Relaxed point defects in Sc3RhO6 (R-3)

Each is one defect in a periodic cell, named by the atoms that it adds and removes. Nearby atoms may have rearranged, and its site needn't be the most stable one. Unless it was free, the lattice is the bulk crystal's, which may come from another functional.

One interstitial F atom (FO48Rh8Sc24, charge +1), loosely relaxed in r2SCAN:
81
Lattice="0 0 -10.3168 -8.832 5.0992 -3.4389 8.832 5.0992 -3.4389" pbc="T T T"
O 0.547 8.758 -15.842
Rh 4.393 7.64 -15.448
Sc -1.404 8.424 -15.065
O 2.613 7.831 -14.441
Rh -0.033 5.097 -13.717
O 3.668 4.142 -13.05
O -5.185 4.167 -13.036
O -1.06 8.674 -13.033
O 0.572 3.628 -12.461
O 7.236 5.212 -12.491
O -1.563 5.286 -12.424
Sc -3.646 5.583 -12.417
Sc 5.159 5.552 -12.415
O 0.913 6.31 -12.422
Sc 2.238 7.956 -12.432
Rh -0.053 10.108 -12.009
Sc 2.146 4.759 -11.656
Sc -1.383 3.37 -11.633
Sc -6.702 4.774 -11.616
O -5.38 6.405 -11.59
O 3.435 6.405 -11.635
Sc -0.845 7.106 -11.62
O -2.928 7.414 -11.617
O 2.636 2.704 -11.021
O -3.374 3.987 -10.993
O 5.439 3.966 -10.992
O 0.743 8.586 -11.001
Rh -4.432 7.633 -10.283
Rh 4.389 7.621 -10.324
O -1.008 3.626 -9.607
O -7.1 4.892 -9.596
O 1.796 4.943 -9.649
O -0.79 6.74 -9.625
O 0.952 1.239 -9.036
Sc 2.322 2.841 -9.034
Sc 5.762 4.249 -8.979
Sc -3.056 4.253 -8.978
O -3.854 6.194 -8.978
O 4.94 6.2 -8.977
O 2.873 7.849 -9.008
Sc 0.786 8.155 -8.981
Rh 0.022 5.148 -8.613
Sc -0.922 1.927 -8.393
O -2.933 2.305 -8.236
O -5.005 3.955 -8.198
O 3.842 3.965 -8.176
Sc -5.794 5.89 -8.186
Sc 3.024 5.923 -8.192
Sc -2.268 7.296 -8.181
O -0.958 8.952 -8.165
O -1.762 5.261 -7.574
O 1.021 6.596 -7.574
O 1.071 3.838 -7.546
O 7.02 5.234 -7.536
O 0.261 2.778 -6.97
Rh -0.013 10.166 -6.866
F -1.23 1.224 -6.309
O -5.481 6.154 -6.167
O 3.355 6.189 -6.171
O -2.644 7.421 -6.164
O -3.487 3.741 -5.575
Sc -2.163 5.38 -5.556
O 2.906 2.755 -5.462
O 5.371 3.752 -5.549
Sc 6.664 5.393 -5.518
Sc 1.366 6.828 -5.542
Rh -4.421 7.608 -5.153
Sc 0.916 3.13 -5.134
O -0.586 6.491 -4.753
Sc -2.361 2.209 -4.691
O -1 3.799 -4.679
Sc -5.221 4.561 -4.747
Sc 3.66 4.609 -4.749
O -7.306 4.856 -4.713
O 1.587 4.97 -4.606
O 0.986 1.377 -4.077
O -3.675 5.978 -4.127
O 5.153 6.009 -4.115
O -2.669 2.351 -2.712
Sc 1.36 1.661 -2.053
O -0.598 1.416 -1.281

One interstitial F atom (FO48Rh8Sc24, atomic moments summing to 1 μB), loosely relaxed in r2SCAN:
81
Lattice="0 0 -10.3168 -8.832 5.0992 -3.4389 8.832 5.0992 -3.4389" pbc="T T T"
O 0.552 8.76 -15.847
Rh 4.393 7.647 -15.447
Sc -1.392 8.43 -15.045
O 2.61 7.828 -14.445
Rh -0.031 5.081 -13.727
O 3.659 4.135 -13.054
O -5.175 4.18 -13.025
O -1.043 8.686 -13.042
O 7.222 5.199 -12.519
O 0.923 6.286 -12.467
O 0.569 3.631 -12.442
O -1.546 5.298 -12.419
Sc 5.147 5.548 -12.426
Sc -3.624 5.607 -12.411
Sc 2.24 7.968 -12.409
Rh -0.011 10.185 -12.001
Sc -1.385 3.38 -11.636
Sc -6.698 4.778 -11.601
Sc 2.141 4.763 -11.649
O -5.371 6.416 -11.602
O 3.427 6.394 -11.622
Sc -0.786 7.14 -11.611
O -2.903 7.438 -11.617
O 2.647 2.71 -11.01
O -3.378 4.007 -11
O 5.443 3.977 -10.996
O 0.841 8.371 -10.938
Rh -4.42 7.64 -10.292
Rh 4.386 7.617 -10.321
O -1.022 3.631 -9.606
O -7.029 4.908 -9.592
O 1.783 4.931 -9.64
O -0.83 6.708 -9.605
O 0.942 1.239 -9.036
Sc 2.317 2.837 -9.027
Sc -3.063 4.269 -8.987
Sc 5.808 4.277 -8.987
O -3.855 6.207 -8.972
O 4.902 6.196 -8.962
O 2.905 7.84 -8.955
Sc 0.801 8.127 -8.971
Rh 0.01 5.132 -8.601
Sc -0.964 1.915 -8.401
O -2.994 2.319 -8.325
O -4.999 3.967 -8.174
O 3.853 3.959 -8.188
Sc -5.788 5.9 -8.171
Sc 3.021 5.903 -8.179
Sc -2.266 7.304 -8.177
O -0.956 8.956 -8.182
O -1.77 5.25 -7.565
O 1.018 6.569 -7.557
O 1.048 3.802 -7.536
O 7.006 5.293 -7.539
O 0.227 2.735 -6.967
Rh -0.013 10.163 -6.874
F -1.519 1.284 -6.47
O 3.358 6.188 -6.163
O -2.638 7.42 -6.157
O -5.46 6.148 -6.143
O -3.488 3.749 -5.584
O 5.373 3.758 -5.552
Sc -2.161 5.374 -5.552
O 2.911 2.756 -5.482
Sc 6.666 5.407 -5.533
Sc 1.367 6.827 -5.531
Sc 0.912 3.108 -5.146
Rh -4.411 7.611 -5.146
Sc 3.654 4.603 -4.755
O -0.581 6.485 -4.755
Sc -2.363 2.196 -4.712
O -1.005 3.785 -4.692
Sc -5.214 4.556 -4.733
O -7.297 4.853 -4.71
O 1.583 4.954 -4.624
O -3.66 5.984 -4.12
O 5.144 6.004 -4.125
O 1.047 1.426 -4.034
O -2.667 2.371 -2.709
Sc 1.371 1.665 -2.033
O -0.6 1.421 -1.278

One interstitial F atom (FO108Rh18Sc54, charge -1), relaxed in r2SCAN:
181
Lattice="4.416 -7.6488 10.3168 -8.832 0 10.3168 -4.416 -7.6488 -10.3168" pbc="T T T"
F -4.418 -7.65 -7.632
Rh -4.42 -7.651 -5.09
O -3.659 -9.298 -4.109
O -6.227 -7.486 -4.109
O -3.374 -6.168 -4.109
O -1.531 -9.992 -2.122
Sc -3.627 -9.695 -2.096
O -7.891 -8.982 -2.122
Sc -6.585 -7.315 -2.096
Sc -3.045 -5.943 -2.096
O -3.836 -3.979 -2.122
Sc -1.373 -11.916 -1.33
Sc -6.686 -10.523 -1.318
O -5.376 -8.866 -1.294
Sc -9.637 -8.157 -1.33
Sc -0.799 -8.178 -1.318
O -2.889 -7.872 -1.294
O -4.993 -6.215 -1.294
Sc -5.774 -4.252 -1.318
Sc -2.249 -2.88 -1.33
O -3.388 -11.3 -0.689
O -8.097 -6.721 -0.689
O -1.775 -4.933 -0.689
Rh -4.419 -7.651 0.016
O -1.046 -11.7 0.691
O -7.071 -10.37 0.706
O -0.739 -8.588 0.706
O -9.614 -8.548 0.691
O -5.448 -3.995 0.706
O -2.599 -2.704 0.691
Sc -3.026 -11.073 1.339
O -3.831 -9.093 1.32
O -5.964 -7.44 1.319
Sc -8.08 -7.148 1.339
O -3.465 -6.419 1.319
Sc -2.153 -4.733 1.339
Rh -8.868 -10.181 1.711
Rh -0.004 -10.238 1.712
Rh -4.387 -2.533 1.711
Sc -0.751 -13.41 2.087
O -2.853 -13.008 2.138
O -4.994 -11.329 2.107
Sc -5.785 -9.364 2.1
Sc -2.254 -7.976 2.1
Sc -11.242 -7.949 2.087
O -9.843 -6.331 2.139
O -0.948 -6.309 2.108
Sc -5.221 -5.613 2.099
O -7.319 -5.316 2.107
O -0.564 -3.615 2.139
Sc -1.266 -1.594 2.087
O 0.731 -11.904 2.717
O -8.111 -11.818 2.736
O -10.679 -9.985 2.717
O -1.781 -10.034 2.739
O 1.035 -8.765 2.736
O -7.803 -8.744 2.739
O -3.675 -4.175 2.739
O -6.183 -2.371 2.736
O -3.312 -1.064 2.717
Rh -4.407 -12.759 3.428
Rh -8.85 -5.108 3.428
Rh -0.002 -5.086 3.428
O -5.459 -9.114 4.119
O -2.632 -7.82 4.119
O -5.167 -6.019 4.119
O -0.77 -13.625 4.216
O -11.418 -7.825 4.216
O -1.071 -1.503 4.215
O -3.837 -14.185 4.749
O -5.947 -12.533 4.729
O -3.467 -11.528 4.742
O -8.253 -6.537 4.742
O 0.573 -6.533 4.729
O -10.369 -4.888 4.749
O -1.538 -4.888 4.743
O -7.884 -3.887 4.728
O 0.949 -3.879 4.749
Sc -8.037 -12.238 4.755
Sc 0.777 -12.247 4.76
Sc -10.998 -9.853 4.761
Sc -2.162 -9.871 4.754
Sc -7.47 -8.496 4.755
Sc 1.362 -8.49 4.756
Sc -3.626 -4.586 4.754
Sc -6.584 -2.225 4.755
Sc -3.038 -0.852 4.76
Rh -4.42 -7.651 5.141
Sc -5.776 -14.458 5.543
Sc -5.212 -10.711 5.534
Sc -1.373 -6.808 5.535
Sc -6.673 -5.434 5.535
Sc 2.154 -5.422 5.544
Sc -9.636 -3.073 5.543
Sc -2.26 -13.073 5.559
O -9.779 -11.421 5.557
O -0.957 -11.395 5.566
O -7.298 -10.419 5.562
O 1.526 -10.408 5.556
O -9.393 -8.778 5.566
O -0.584 -8.76 5.562
Sc -10.196 -6.81 5.559
O -5.377 -3.774 5.562
Sc -0.803 -3.069 5.559
O -2.908 -2.78 5.565
O -5.005 -1.124 5.557
O -7.782 -13.834 6.163
O -3.671 -9.275 6.166
O -6.2 -7.487 6.167
O 2.616 -7.471 6.163
O -3.388 -6.191 6.167
O -8.093 -1.649 6.162
Rh -8.83 -10.204 6.876
Rh -0.004 -10.194 6.875
Rh -4.425 -2.555 6.875
O -5.424 -14.186 7.554
O -2.592 -12.911 7.583
O -5.144 -11.108 7.552
O -9.889 -6.604 7.583
O -1.063 -6.55 7.552
O -7.051 -5.295 7.552
O 1.742 -5.253 7.554
O -9.577 -3.514 7.554
O -0.778 -3.438 7.583
Sc -7.443 -13.561 8.181
O -8.246 -11.619 8.203
O -1.539 -9.986 8.181
Sc -3.619 -9.689 8.188
O -7.882 -8.978 8.181
O 0.93 -8.981 8.202
Sc -6.585 -7.326 8.189
Sc 2.21 -7.315 8.181
Sc -3.055 -5.939 8.189
O -3.837 -3.989 8.181
O -5.943 -2.354 8.202
Sc -8.026 -2.078 8.181
Rh -4.389 -12.733 8.579
Rh -8.835 -5.137 8.58
Rh -0.034 -5.084 8.58
O -9.429 -13.853 8.868
O 3.455 -8.889 8.868
O -7.286 -0.213 8.868
Sc -6.661 -10.52 8.979
O -5.363 -8.866 8.995
Sc -0.814 -8.157 8.979
O -2.896 -7.861 8.994
O -5 -6.227 8.995
Sc -5.784 -4.275 8.979
O -6.156 -12.535 9.57
O -3.367 -11.273 9.623
O -8.082 -6.753 9.624
O 0.678 -6.713 9.57
O -1.81 -4.928 9.623
O -7.781 -3.705 9.571
Rh -4.42 -7.651 10.316
O -7.051 -10.368 10.999
O -0.752 -8.572 11
O -5.456 -4.014 11
O -7.833 -13.975 11.277
O 2.764 -7.444 11.279
O -8.192 -1.533 11.279
Sc -6.583 -12.414 11.59
Sc -3.046 -11.032 11.645
O -3.836 -9.079 11.634
O -5.948 -7.443 11.634
Sc -8.034 -7.151 11.644
Sc 0.786 -7.143 11.59
O -3.474 -6.432 11.634
Sc -2.179 -4.771 11.644
Sc -7.463 -3.397 11.59
O -4.994 -11.312 12.434
Sc -5.786 -9.367 12.43
Sc -2.251 -7.976 12.43
O -0.962 -6.318 12.434
Sc -5.222 -5.611 12.429
O -7.303 -5.323 12.434
O -5.463 -9.11 14.448
O -2.634 -7.824 14.448
O -5.162 -6.018 14.448
Rh -4.42 -7.651 15.468
Rh -4.42 -7.651 20.442
